Relaxed structures: Hf8Si

Films of Hf8Si with (100) faces were cut to different thicknesses. Each has the bulk's composition, and bare surfaces. The in-plane lattice was held at the bulk's, and all atoms relaxed.

The (100) surface of Hf8Si (I4/mmm), 9.3 Å film, relaxed in r2SCAN:
18
Lattice="9.3805 0 0 0 4.2749 0 0 0 20.8345" pbc="T T F"
Hf 0 0 6.635
Hf 3.315 0 6.627
Hf 6.066 0 6.627
Hf 1.638 2.137 8.095
Si 4.69 2.137 8.11
Hf 7.742 2.137 8.095
Hf 0 0 9.645
Hf 3.19 0 9.568
Hf 6.19 0 9.568
Hf 4.69 2.137 11.19
Hf 1.5 2.137 11.267
Hf 7.881 2.137 11.267
Si 0 0 12.725
Hf 3.052 0 12.74
Hf 6.328 0 12.74
Hf 1.376 2.137 14.208
Hf 4.69 2.137 14.2
Hf 8.005 2.137 14.208

The (100) surface of Hf8Si (I4/mmm), 9.3 Å film, relaxed in PBEsol:
18
Lattice="9.2958 0 0 0 4.2184 0 0 0 20.8345" pbc="T T F"
Hf 0 0 6.675
Hf 3.274 0 6.672
Hf 6.022 0 6.672
Hf 1.624 2.109 8.126
Si 4.648 2.109 8.134
Hf 7.671 2.109 8.126
Hf 0 0 9.648
Hf 3.17 0 9.581
Hf 6.125 0 9.581
Hf 4.648 2.109 11.186
Hf 1.478 2.109 11.254
Hf 7.818 2.109 11.254
Si 0 0 12.701
Hf 3.024 0 12.708
Hf 6.272 0 12.708
Hf 1.374 2.109 14.163
Hf 4.648 2.109 14.16
Hf 7.922 2.109 14.163

The (100) surface of Hf8Si (I4/mmm), 13.9 Å film, relaxed in r2SCAN:
27
Lattice="9.3805 0 0 0 4.2749 0 0 0 25.4828" pbc="T T F"
Hf 0 0 6.629
Hf 3.321 0 6.615
Hf 6.06 0 6.615
Hf 1.633 2.137 8.074
Si 4.69 2.137 8.093
Hf 7.747 2.137 8.074
Hf 3.19 0 9.552
Hf 6.191 0 9.552
Hf 0 0 9.652
Hf 1.514 2.137 11.233
Hf 4.69 2.137 11.179
Hf 7.866 2.137 11.233
Si 0 0 12.741
Hf 3.077 0 12.741
Hf 6.304 0 12.741
Hf 1.514 2.137 14.249
Hf 7.866 2.137 14.249
Hf 4.69 2.137 14.304
Hf 0 0 15.83
Hf 3.19 0 15.931
Hf 6.191 0 15.931
Hf 1.633 2.137 17.409
Si 4.69 2.137 17.39
Hf 7.747 2.137 17.409
Hf 0 0 18.854
Hf 3.321 0 18.867
Hf 6.06 0 18.867

The (100) surface of Hf8Si (I4/mmm), 13.9 Å film, relaxed in PBEsol:
27
Lattice="9.2958 0 0 0 4.2184 0 0 0 25.4828" pbc="T T F"
Hf 0 0 6.69
Hf 3.276 0 6.673
Hf 6.019 0 6.673
Hf 1.622 2.109 8.123
Si 4.648 2.109 8.141
Hf 7.673 2.109 8.123
Hf 3.17 0 9.583
Hf 6.125 0 9.583
Hf 0 0 9.678
Hf 4.648 2.109 11.193
Hf 1.492 2.109 11.254
Hf 7.803 2.109 11.254
Si 0 0 12.741
Hf 3.044 0 12.741
Hf 6.251 0 12.741
Hf 1.492 2.109 14.229
Hf 7.803 2.109 14.229
Hf 4.648 2.109 14.29
Hf 0 0 15.804
Hf 3.17 0 15.899
Hf 6.125 0 15.899
Si 4.648 2.109 17.342
Hf 1.622 2.109 17.36
Hf 7.673 2.109 17.36
Hf 0 0 18.792
Hf 3.276 0 18.809
Hf 6.019 0 18.809

The (100) surface of Hf8Si (I4/mmm), 18.6 Å film, relaxed in r2SCAN:
36
Lattice="9.3805 0 0 0 4.2749 0 0 0 30.131" pbc="T T F"
Hf 0 0 6.609
Hf 3.318 0 6.596
Hf 6.062 0 6.596
Hf 1.635 2.137 8.053
Si 4.69 2.137 8.077
Hf 7.745 2.137 8.053
Hf 3.195 0 9.538
Hf 6.186 0 9.538
Hf 0 0 9.638
Hf 1.514 2.137 11.208
Hf 4.69 2.137 11.163
Hf 7.867 2.137 11.208
Si 0 0 12.726
Hf 3.077 0 12.71
Hf 6.304 0 12.71
Hf 1.512 2.137 14.224
Hf 7.868 2.137 14.224
Hf 4.69 2.137 14.323
Hf 0 0 15.808
Hf 3.178 0 15.907
Hf 6.203 0 15.907
Hf 1.614 2.137 17.421
Si 4.69 2.137 17.406
Hf 7.767 2.137 17.421
Hf 3.177 0 18.923
Hf 6.204 0 18.923
Hf 0 0 18.968
Hf 4.69 2.137 20.493
Hf 1.496 2.137 20.594
Hf 7.885 2.137 20.594
Si 0 0 22.054
Hf 3.055 0 22.078
Hf 6.325 0 22.078
Hf 1.372 2.137 23.535
Hf 4.69 2.137 23.522
Hf 8.008 2.137 23.535

The (100) surface of Hf8Si (I4/mmm), 18.6 Å film, relaxed in PBEsol:
36
Lattice="9.2958 0 0 0 4.2184 0 0 0 30.131" pbc="T T F"
Hf 0 0 6.684
Hf 3.274 0 6.672
Hf 6.022 0 6.672
Hf 1.623 2.109 8.117
Si 4.648 2.109 8.14
Hf 7.672 2.109 8.117
Hf 3.173 0 9.587
Hf 6.122 0 9.587
Hf 0 0 9.68
Hf 1.49 2.109 11.246
Hf 4.648 2.109 11.196
Hf 7.806 2.109 11.246
Hf 3.046 0 12.725
Hf 6.25 0 12.725
Si 0 0 12.751
Hf 1.491 2.109 14.223
Hf 7.805 2.109 14.223
Hf 4.648 2.109 14.327
Hf 0 0 15.804
Hf 3.157 0 15.908
Hf 6.139 0 15.908
Hf 1.602 2.109 17.406
Si 4.648 2.109 17.38
Hf 7.693 2.109 17.406
Hf 0 0 18.935
Hf 3.158 0 18.885
Hf 6.138 0 18.885
Hf 1.475 2.109 20.544
Hf 4.648 2.109 20.451
Hf 7.821 2.109 20.544
Si 0 0 21.991
Hf 3.025 0 22.014
Hf 6.271 0 22.014
Hf 4.648 2.109 23.447
Hf 1.374 2.109 23.459
Hf 7.922 2.109 23.459
